Relaxed crystal structures

FeRh2Se4 (C2/m), relaxed in r2SCAN:
{"group": "C2/m", "cell": {"a": 12.927, "b": 3.718, "c": 6.472, "beta": 120.74}, "sites": [["Fe", "2a", 0, 0, 0], ["Rh", "4i", 0.2559, 0, 0.2649], ["Se", "4i", 0.1329, 0, 0.4599], ["Se", "4i", 0.3676, 0, 0.0354]]}

BaFe2Se4 (I4/m), relaxed in r2SCAN:
{"group": "I4/m", "cell": {"a": 8.093, "c": 5.578}, "sites": [["Ba", "2a", 0, 0, 0], ["Fe", "4d", 0, 0.5, 0.25], ["Se", "8h", 0.1985, 0.3759, 0]]}

ZnFe2Se4 (I-4), relaxed in r2SCAN:
{"group": "I-4", "cell": {"a": 5.557, "c": 10.799}, "sites": [["Zn", "2a", 0, 0, 0], ["Fe", "2b", 0, 0, 0.5], ["Fe", "2c", 0, 0.5, 0.25], ["Se", "8g", 0.2595, 0.2541, 0.1303]]}

SrFe2Se4 (I4/m), relaxed in r2SCAN:
{"group": "I4/m", "cell": {"a": 7.923, "c": 5.715}, "sites": [["Sr", "2a", 0, 0, 0], ["Fe", "4d", 0, 0.5, 0.25], ["Se", "8h", 0.1905, 0.3589, 0]]}

SrFe2Se4 (I-4), relaxed in r2SCAN:
{"group": "I-4", "cell": {"a": 6.78, "c": 8.409}, "sites": [["Sr", "2a", 0, 0, 0], ["Fe", "2b", 0, 0, 0.5], ["Fe", "2c", 0, 0.5, 0.25], ["Se", "8g", 0.2768, 0.3158, 0.1556]]}

BaCo2Se4 (I4/m), relaxed in r2SCAN:
{"group": "I4/m", "cell": {"a": 8.059, "c": 5.276}, "sites": [["Ba", "2a", 0, 0, 0], ["Co", "4d", 0, 0.5, 0.25], ["Se", "8h", 0.1993, 0.3768, 0]]}

BaFe2Se4 (I422), relaxed in r2SCAN:
{"group": "I422", "cell": {"a": 8.199, "c": 5.849}, "sites": [["Ba", "2a", 0, 0, 0], ["Fe", "4c", 0, 0.5, 0], ["Se", "8j", 0.1608, 0.6608, 0.25]]}

SrFe2Se4 (I422), relaxed in r2SCAN:
{"group": "I422", "cell": {"a": 7.883, "c": 5.886}, "sites": [["Sr", "2a", 0, 0, 0], ["Fe", "4c", 0, 0.5, 0], ["Se", "8j", 0.1666, 0.6666, 0.25]]}

Cr2VSe4 (C2/m), relaxed in r2SCAN:
{"group": "C2/m", "cell": {"a": 13.432, "b": 3.615, "c": 6.394, "beta": 117.85}, "sites": [["V", "2a", 0, 0, 0], ["Cr", "4i", 0.2548, 0, 0.2717], ["Se", "4i", 0.1263, 0, 0.4574], ["Se", "4i", 0.3667, 0, 0.0328]]}

BaFe2Se4 (Cccm), relaxed in r2SCAN:
{"group": "Cccm", "cell": {"a": 5.867, "b": 11.584, "c": 11.605}, "sites": [["Ba", "4a", 0, 0, 0.25], ["Fe", "8l", 0.0003, 0.2529, 0], ["Se", "8k", 0.25, 0.25, 0.1606], ["Se", "8l", 0.755, 0.0893, 0]]}
